Relaxed structures: P63/mmc Ti(0001) on Pmn21 Cu3AsS4(110)

8 cells of Ti(0001) on 1 of Cu3AsS4(110), with [11-20] along [001]; the film is strained by +4.2% and −4.2% in the plane and −0.4% along its normal. The learned potential PET-MAD placed the film on the substrate, for up to three pairs of terminations. DFT then relaxed up to 6 Å on each side of the interface, with the rest of the substrate held and the rest of the film rigid, and the same atoms of each slab alone.

The interface (As10Cu30S40Ti40), relaxed in r2SCAN+rVV10:
120
Lattice="6.1074 0 0 0 9.7234 0 0 0 48" pbc="T T F"
S 3.785 2.035 6.99
S 0.773 4.373 7.463
Cu 5.856 2.414 7.651
Cu 2.853 3.802 7.952
S 3.757 8.398 8.125
S 0.78 0.653 8.493
As 3.045 0.705 8.593
Cu 5.821 8.487 8.834
S 3.888 5.043 9.431
As 0.02 4.949 9.454
S 0.856 6.981 9.912
Cu 3.115 7.124 9.865
Cu 6.067 1.437 10.493
S 3.796 1.427 10.607
S 0.765 3.526 11.006
Cu 3.044 3.56 10.97
S 3.849 7.721 11.903
Cu 6.103 7.721 11.893
S 0.753 0.115 12.213
Cu 3.01 0.062 12.245
Cu 6.064 4.267 13.001
S 3.807 4.242 13.057
S 0.817 6.306 13.471
As 3.055 6.324 13.451
As 0.002 0.792 14.22
S 3.871 0.81 14.2
S 0.753 2.874 14.614
Cu 3.01 2.849 14.67
Cu 6.064 7.054 15.426
S 3.807 7.001 15.458
S 0.779 9.144 15.797
Cu 3.048 9.139 15.802
S 3.833 3.506 16.689
Cu 6.101 3.51 16.684
S 0.753 5.648 17.028
Cu 3.01 5.596 17.061
Cu 6.064 0.077 17.816
S 3.807 0.052 17.872
S 0.817 2.116 18.286
As 3.055 2.134 18.266
As 0.002 6.326 19.035
S 3.871 6.344 19.015
S 0.753 8.408 19.429
Cu 3.01 8.383 19.485
Cu 6.064 2.864 20.241
S 3.807 2.811 20.273
Cu 3.048 4.95 20.617
S 0.779 4.954 20.612
S 3.833 9.039 21.504
Cu 6.101 9.043 21.499
S 0.753 1.459 21.843
Cu 3.01 1.406 21.875
Cu 6.064 5.611 22.631
S 3.807 5.585 22.687
S 0.817 7.65 23.101
As 3.055 7.667 23.081
S 3.871 2.154 23.83
As 0.002 2.136 23.85
S 0.753 4.218 24.244
Cu 3.01 4.193 24.3
S 3.821 8.302 25.102
Cu 6.077 8.348 25.116
Cu 3.017 0.696 25.348
S 0.776 0.717 25.44
S 3.865 4.841 26.297
Cu 0.029 4.98 26.298
Cu 2.748 6.721 26.336
S 0.668 7.078 26.835
Cu 5.955 1.782 27.204
S 3.797 1.395 27.381
S 0.902 3.584 27.836
As 3.211 3.524 28.027
Cu 1.512 7.436 28.834
Cu 4.546 0.964 29.542
Cu 0.146 2.834 29.848
As 6.073 8.863 29.937
S 3.149 8.518 30.067
S 2.315 1.932 30.362
S 4.52 5.316 30.388
S 1.515 5.688 30.419
Ti 4.352 2.988 31.672
Ti 0.093 0.785 31.764
Ti 4.605 7.648 31.761
Ti 1.47 7.813 31.78
Ti 3.173 0.455 31.938
Ti 6.083 5.268 32.092
Ti 1.52 3.097 32.203
Ti 2.999 5.349 32.19
Ti 3.055 7.304 34.143
Ti 4.7 9.558 34.107
Ti 1.46 9.687 34.12
Ti 3.119 2.317 34.213
Ti 5.945 2.323 34.161
Ti 6.085 7.173 34.153
Ti 4.587 4.702 34.281
Ti 1.474 4.801 34.376
Ti 3.051 0.55 36.509
Ti 6.105 0.55 36.509
Ti 1.524 2.981 36.509
Ti 4.578 2.981 36.509
Ti 3.051 5.412 36.509
Ti 6.105 5.412 36.509
Ti 1.524 7.842 36.509
Ti 4.578 7.842 36.509
Ti 3.044 2.303 38.852
Ti 6.098 2.303 38.852
Ti 1.517 4.734 38.852
Ti 4.571 4.734 38.852
Ti 3.044 7.165 38.852
Ti 6.098 7.165 38.852
Ti 1.517 9.596 38.852
Ti 4.571 9.596 38.852
Ti 3.044 0.575 41.017
Ti 6.098 0.575 41.017
Ti 1.517 3.006 41.017
Ti 4.571 3.006 41.017
Ti 3.044 5.436 41.017
Ti 6.098 5.436 41.017
Ti 1.517 7.867 41.017
Ti 4.571 7.867 41.017

The strained slab of P63/mmc Ti(0001) alone (Ti40), relaxed in r2SCAN+rVV10:
40
Lattice="6.1074 0 0 0 9.7234 0 0 0 22.4" pbc="T T F"
Ti 3.034 0.62 6.721
Ti 6.093 0.621 6.721
Ti 4.561 3.049 6.725
Ti 1.509 3.052 6.719
Ti 3.039 5.482 6.72
Ti 6.085 5.482 6.722
Ti 1.507 7.911 6.723
Ti 4.565 7.914 6.72
Ti 3.034 2.398 8.859
Ti 6.092 2.399 8.859
Ti 1.51 4.831 8.855
Ti 4.562 4.829 8.861
Ti 3.037 7.26 8.857
Ti 6.089 7.26 8.86
Ti 1.509 9.69 8.86
Ti 4.563 9.693 8.857
Ti 3.038 0.594 11.202
Ti 6.091 0.594 11.202
Ti 1.511 3.025 11.202
Ti 4.564 3.025 11.202
Ti 3.038 5.456 11.202
Ti 6.091 5.456 11.202
Ti 1.511 7.887 11.202
Ti 4.564 7.887 11.202
Ti 3.03 2.348 13.544
Ti 6.084 2.348 13.544
Ti 1.503 4.778 13.544
Ti 4.557 4.778 13.544
Ti 3.03 7.209 13.544
Ti 6.084 7.209 13.544
Ti 1.503 9.64 13.544
Ti 4.557 9.64 13.544
Ti 3.03 0.619 15.71
Ti 6.084 0.619 15.71
Ti 1.503 3.05 15.71
Ti 4.557 3.05 15.71
Ti 3.03 5.481 15.71
Ti 6.084 5.481 15.71
Ti 1.503 7.912 15.71
Ti 4.557 7.912 15.71
